Relaxed surfaces of Na8Nb5Bi3O24 (R3)

Miller indices refer to the conventional cell with roughly a = 10.9 Å, c = 15.6 Å. A slab's termination, or an adsorbate's site, needn't be the most stable one. Unless it was free, the lattice is the bulk crystal's, which may come from another functional.

A (0001) slab (6 Bi, 16 Na, 10 Nb and 48 O atoms), relaxed in r2SCAN with the first 32 atoms held:
80
Lattice="10.9109 0 0 -5.4554 9.4491 0 0 0 24.4236" pbc="T T F"
O 2.156 0.004 10.744
O 4.361 1.841 10.738
O 9.829 1.865 10.744
O 1.679 2.915 10.722
O 7.136 2.856 10.738
O 4.869 4.752 10.738
O -3.77 6.538 10.722
O 4.381 7.58 10.744
O 2.091 9.445 10.722
O -0.564 4.803 10.756
O 1.578 6.559 10.756
O -1.014 7.536 10.756
Na 0 0 11.784
Na -2.707 4.713 11.81
Na 2.727 4.748 11.81
Na -0.02 9.437 11.81
Na 2.736 1.602 12.614
Na 8.155 1.568 12.614
Na 0 6.299 12.624
Na 5.475 6.278 12.614
O 0.636 1.424 13.647
O -4.54 8.186 13.647
O 3.904 9.288 13.647
O 6.014 1.55 13.703
O -1.851 3.446 13.667
O 3.791 3.466 13.703
O 6.562 4.433 13.703
O 1.197 4.567 13.656
O -2.098 6.129 13.656
O 3.397 6.123 13.667
O 0.901 8.202 13.656
O -1.546 9.329 13.667
Na 0 0 7.69
Na 2.686 4.699 7.694
Na -2.729 4.774 7.694
Na 0.043 9.425 7.694
O 0.932 1.899 8.449
O 6.401 1.888 8.44
O 3.89 2.962 8.44
O 6.076 4.6 8.44
O -4.277 7.693 8.449
O 3.345 9.307 8.449
O -1.559 3.022 8.468
O 0.572 4.717 8.514
O -1.657 6.595 8.514
O 3.618 6.588 8.468
O 1.085 7.586 8.514
O -2.059 9.288 8.468
Bi 2.713 1.562 9.388
Bi 8.202 1.569 9.388
Nb 0 6.299 9.402
Bi 5.451 6.318 9.388
Nb 5.455 3.15 9.782
Nb -0.016 3.222 9.824
Nb 2.673 7.824 9.824
Nb -2.657 7.851 9.824
Nb 5.455 3.15 14.594
Bi 0.005 3.167 14.585
Bi -2.715 7.861 14.585
Bi 2.71 7.869 14.585
Nb 0 0 15.016
Nb 5.436 0.077 15.045
Nb 2.805 4.703 15.045
Nb 8.126 4.669 15.045
O -0.6 1.586 15.928
O 4.876 1.646 15.95
O 1.715 3.38 15.908
O 7.048 3.399 15.95
O 4.443 4.404 15.95
O -1.086 4.45 15.937
O -3.386 6.273 15.908
O 2.145 6.283 15.937
O 4.382 8.137 15.928
O -1.058 8.165 15.937
O -3.782 9.175 15.928
O 1.671 9.245 15.908
Na 0 6.299 16.594
Na 2.748 1.548 16.677
Na 8.196 1.606 16.677
Na 5.422 6.295 16.677
